Relaxed structures from a DFT study of AlH(CH3)I adsorbed on Al/Sc-terminated Al3Sc(111)

They can include metastable forms and reference structures, such as a clean host or a free molecule. Learned potentials proposed many of the starting structures, and made any amorphous part.

A slab (Al49CH4ISc16), relaxed in rev-vdW-DF2 with the first 32 atoms held:
71
Lattice="11.5808 0 0 -5.7904 10.0292 0 0 0 25" pbc="T T F"
Sc 0 0 6
Al 2.895 0 6
Sc 5.79 0 6
Al 8.686 0 6
Al -1.448 2.507 6
Al 1.448 2.507 6
Al 4.343 2.507 6
Al 7.238 2.507 6
Sc -2.895 5.015 6
Al 0 5.015 6
Sc 2.895 5.015 6
Al 5.79 5.015 6
Al -4.343 7.522 6
Al -1.448 7.522 6
Al 1.448 7.522 6
Al 4.343 7.522 6
Al 1.448 0.836 8.364
Al 4.343 0.836 8.364
Al 7.238 0.836 8.364
Al 10.133 0.836 8.364
Sc 0 3.343 8.364
Al 2.895 3.343 8.364
Sc 5.79 3.343 8.364
Al 8.686 3.343 8.364
Al -1.448 5.85 8.364
Al 1.448 5.85 8.364
Al 4.343 5.85 8.364
Al 7.238 5.85 8.364
Sc -2.895 8.358 8.364
Al 0 8.358 8.364
Sc 2.895 8.358 8.364
Al 5.79 8.358 8.364
Sc 2.905 1.675 10.705
Al -1.448 4.196 10.726
Sc -0.005 6.688 10.734
Sc 5.794 6.676 10.71
Al 1.445 9.182 10.728
Al 0.014 1.687 10.779
Al 5.79 1.696 10.757
Sc 8.703 1.665 10.764
Al 7.199 4.148 10.787
Al 1.409 4.162 10.775
Al 4.363 4.159 10.754
Al -2.902 6.723 10.76
Al 2.894 6.718 10.767
Al -4.342 9.194 10.781
Al -1.493 9.172 10.764
Al 4.331 9.173 10.785
Sc -0.025 10.02 13.04
Al -1.402 2.618 13.136
Sc 2.894 5.013 13.051
Sc 8.667 5.029 13.088
Sc 11.562 0.017 13.167
Al 7.267 2.427 13.218
Al 1.479 2.536 13.202
Al 4.377 2.538 13.214
Al 0.005 4.994 13.25
Al 5.739 5.064 13.217
Al 4.317 7.493 13.183
Al -4.326 7.562 13.2
Al 2.799 9.945 13.168
Al -2.903 10.015 13.24
Al 1.451 7.533 13.271
Al -1.476 7.552 13.254
H -2.849 5.025 15.112
Al 7.282 4.187 15.275
I 10.197 0.803 15.591
H 5.67 3.193 17.012
C 6.611 3.759 17.063
H 7.347 3.152 17.613
H 6.428 4.677 17.642

A slab (Al49CH4ISc16), relaxed in rev-vdW-DF2 with the first 32 atoms held:
71
Lattice="11.5808 0 0 -5.7904 10.0292 0 0 0 25" pbc="T T F"
Sc 0 0 6
Al 2.895 0 6
Sc 5.79 0 6
Al 8.686 0 6
Al -1.448 2.507 6
Al 1.448 2.507 6
Al 4.343 2.507 6
Al 7.238 2.507 6
Sc -2.895 5.015 6
Al 0 5.015 6
Sc 2.895 5.015 6
Al 5.79 5.015 6
Al -4.343 7.522 6
Al -1.448 7.522 6
Al 1.448 7.522 6
Al 4.343 7.522 6
Al 1.448 0.836 8.364
Al 4.343 0.836 8.364
Al 7.238 0.836 8.364
Al 10.133 0.836 8.364
Sc 0 3.343 8.364
Al 2.895 3.343 8.364
Sc 5.79 3.343 8.364
Al 8.686 3.343 8.364
Al -1.448 5.85 8.364
Al 1.448 5.85 8.364
Al 4.343 5.85 8.364
Al 7.238 5.85 8.364
Sc -2.895 8.358 8.364
Al 0 8.358 8.364
Sc 2.895 8.358 8.364
Al 5.79 8.358 8.364
Sc 2.894 1.671 10.732
Sc 8.692 1.679 10.719
Sc -0.005 6.692 10.726
Al 2.909 6.686 10.714
Sc 5.784 6.682 10.728
Al 0 1.707 10.766
Al 5.793 1.666 10.777
Al -1.419 4.168 10.773
Al 1.412 4.164 10.768
Al 4.372 4.158 10.752
Al 7.208 4.165 10.762
Al -2.908 6.714 10.754
Al -4.313 9.173 10.766
Al -1.459 9.19 10.775
Al 1.475 9.185 10.814
Al 4.328 9.176 10.757
Sc 2.902 5.019 13.04
Sc 0.009 0.01 13.052
Sc 8.674 5.024 13.056
Al 1.497 7.445 13.1
Al 8.746 0.093 13.189
Al 4.359 2.576 13.18
Al 7.22 2.578 13.155
Al -1.561 7.508 13.152
Al 4.314 7.549 13.226
Al -2.942 9.984 13.202
Sc 0.007 10 13.207
Al -1.411 2.543 13.262
Al 1.44 2.526 13.282
Al -0.003 5.013 13.26
Al 5.778 4.997 13.267
Al 7.225 7.537 13.269
H 0.508 8.337 14.382
Al 1.762 9.338 15.383
I 5.394 0.703 16.178
H 3.354 7.739 16.62
C 2.513 8.382 16.919
H 1.74 7.756 17.39
H 2.873 9.1 17.671

A slab (Al49CH4ISc16), relaxed in rev-vdW-DF2 with the first 32 atoms held:
71
Lattice="11.5808 0 0 -5.7904 10.0292 0 0 0 25" pbc="T T F"
Sc 0 0 6
Al 2.895 0 6
Sc 5.79 0 6
Al 8.686 0 6
Al -1.448 2.507 6
Al 1.448 2.507 6
Al 4.343 2.507 6
Al 7.238 2.507 6
Sc -2.895 5.015 6
Al 0 5.015 6
Sc 2.895 5.015 6
Al 5.79 5.015 6
Al -4.343 7.522 6
Al -1.448 7.522 6
Al 1.448 7.522 6
Al 4.343 7.522 6
Al 1.448 0.836 8.364
Al 4.343 0.836 8.364
Al 7.238 0.836 8.364
Al 10.133 0.836 8.364
Sc 0 3.343 8.364
Al 2.895 3.343 8.364
Sc 5.79 3.343 8.364
Al 8.686 3.343 8.364
Al -1.448 5.85 8.364
Al 1.448 5.85 8.364
Al 4.343 5.85 8.364
Al 7.238 5.85 8.364
Sc -2.895 8.358 8.364
Al 0 8.358 8.364
Sc 2.895 8.358 8.364
Al 5.79 8.358 8.364
Sc 2.897 1.662 10.705
Sc 8.681 1.675 10.734
Al -1.463 4.171 10.725
Sc 5.801 6.689 10.71
Al 1.456 9.201 10.729
Al -0.005 1.714 10.775
Al 5.786 1.722 10.764
Al 1.442 4.159 10.779
Al 4.343 4.178 10.781
Al 7.203 4.167 10.76
Al -2.888 6.736 10.787
Sc 0.015 6.674 10.764
Al 2.907 6.707 10.785
Al -4.315 9.186 10.754
Al -1.468 9.182 10.756
Al 4.315 9.178 10.767
Sc 5.785 0.026 13.04
Sc 0.002 0.002 13.051
Al -0.073 4.92 13.136
Sc 8.664 5.024 13.087
Al -1.427 2.513 13.249
Al 1.439 2.466 13.202
Al 4.351 2.521 13.24
Sc 2.871 5.023 13.167
Al 5.764 4.98 13.2
Al -1.364 7.537 13.216
Al 7.17 7.542 13.22
Al 1.472 7.647 13.168
Al 4.355 7.559 13.184
Al -2.905 9.984 13.214
Al 7.198 2.516 13.254
Al 2.887 10.02 13.271
H 8.702 4.967 15.111
Al -2.873 6.641 15.275
I 1.508 5.812 15.591
H -2.861 8.531 17.018
C -2.821 7.433 17.065
H -1.891 7.147 17.581
H -3.668 7.083 17.674

A slab (Al49CH4ISc16), relaxed in rev-vdW-DF2 with the first 32 atoms held:
71
Lattice="11.5808 0 0 -5.7904 10.0292 0 0 0 25" pbc="T T F"
Sc 0 0 6
Al 2.895 0 6
Sc 5.79 0 6
Al 8.686 0 6
Al -1.448 2.507 6
Al 1.448 2.507 6
Al 4.343 2.507 6
Al 7.238 2.507 6
Sc -2.895 5.015 6
Al 0 5.015 6
Sc 2.895 5.015 6
Al 5.79 5.015 6
Al -4.343 7.522 6
Al -1.448 7.522 6
Al 1.448 7.522 6
Al 4.343 7.522 6
Al 1.448 0.836 8.364
Al 4.343 0.836 8.364
Al 7.238 0.836 8.364
Al 10.133 0.836 8.364
Sc 0 3.343 8.364
Al 2.895 3.343 8.364
Sc 5.79 3.343 8.364
Al 8.686 3.343 8.364
Al -1.448 5.85 8.364
Al 1.448 5.85 8.364
Al 4.343 5.85 8.364
Al 7.238 5.85 8.364
Sc -2.895 8.358 8.364
Al 0 8.358 8.364
Sc 2.895 8.358 8.364
Al 5.79 8.358 8.364
Al 0.004 1.697 10.746
Sc 2.886 1.677 10.715
Al 5.764 1.692 10.744
Sc 0.007 6.702 10.711
Sc 5.797 6.691 10.727
Sc 8.662 1.678 10.769
Al -1.439 4.184 10.794
Al 1.413 4.171 10.777
Al 4.367 4.165 10.765
Al 7.233 4.196 10.755
Al -2.884 6.704 10.778
Al 2.899 6.737 10.776
Al -4.32 9.189 10.754
Al -1.48 9.181 10.765
Al 1.466 9.184 10.75
Al 4.318 9.184 10.762
Sc 5.801 0 13.048
Sc 0.01 0.018 13.063
Sc 2.902 5.026 13.052
Al 1.45 2.531 13.246
Al 4.344 2.516 13.215
Al -1.368 2.567 13.154
Sc -2.884 5.042 13.189
Al 0.043 5.031 13.219
Al 5.751 4.973 13.155
Al -4.313 7.616 13.167
Al -1.441 7.568 13.211
Al 2.92 9.961 13.159
Al 7.17 2.538 13.253
Al 1.48 7.547 13.261
Al 4.354 7.528 13.285
Al -2.89 10.023 13.252
H 7.359 2.126 14.998
Al 8.882 2.857 15.432
I 8.229 5.355 16.127
H 9.807 0.873 16.765
C 9.671 1.944 16.982
H -0.925 2.376 17.215
H 9.03 2.043 17.871

A slab (Al49CH4ISc16), relaxed in rev-vdW-DF2 with the first 32 atoms held:
71
Lattice="11.5808 0 0 -5.7904 10.0292 0 0 0 25" pbc="T T F"
Sc 0 0 6
Al 2.895 0 6
Sc 5.79 0 6
Al 8.686 0 6
Al -1.448 2.507 6
Al 1.448 2.507 6
Al 4.343 2.507 6
Al 7.238 2.507 6
Sc -2.895 5.015 6
Al 0 5.015 6
Sc 2.895 5.015 6
Al 5.79 5.015 6
Al -4.343 7.522 6
Al -1.448 7.522 6
Al 1.448 7.522 6
Al 4.343 7.522 6
Al 1.448 0.836 8.364
Al 4.343 0.836 8.364
Al 7.238 0.836 8.364
Al 10.133 0.836 8.364
Sc 0 3.343 8.364
Al 2.895 3.343 8.364
Sc 5.79 3.343 8.364
Al 8.686 3.343 8.364
Al -1.448 5.85 8.364
Al 1.448 5.85 8.364
Al 4.343 5.85 8.364
Al 7.238 5.85 8.364
Sc -2.895 8.358 8.364
Al 0 8.358 8.364
Sc 2.895 8.358 8.364
Al 5.79 8.358 8.364
Sc 2.886 1.676 10.715
Sc 8.675 1.658 10.71
Al 1.428 4.163 10.746
Sc 5.789 6.678 10.728
Al -1.479 9.206 10.744
Al -0.01 1.706 10.777
Al 5.785 1.706 10.765
Al -1.447 4.169 10.794
Al 4.358 4.161 10.754
Al 7.228 4.16 10.778
Al -2.912 6.681 10.754
Sc -0.017 6.704 10.768
Al 2.891 6.713 10.762
Al -4.318 9.18 10.764
Al 1.465 9.183 10.75
Al 4.301 9.165 10.776
Sc 0.005 10.02 13.049
Sc 2.885 4.997 13.063
Sc 5.784 10.018 13.052
Al 1.428 2.494 13.245
Al 7.201 2.478 13.211
Al 10.141 2.462 13.219
Al -0.012 4.916 13.154
Al 5.724 4.941 13.167
Sc 8.668 4.992 13.19
Al 1.52 7.535 13.159
Al -4.326 7.577 13.154
Al -2.902 10.024 13.216
Al 4.351 2.506 13.252
Al 4.343 7.509 13.285
Al -1.507 7.565 13.251
Al 2.889 9.989 13.261
H -1.053 7.61 14.996
Al -0.926 5.926 15.432
I 8.164 5.246 16.127
H 1.255 6.11 16.769
C 0.258 5.696 16.983
H 0.372 4.626 17.215
H -0.148 6.201 17.872
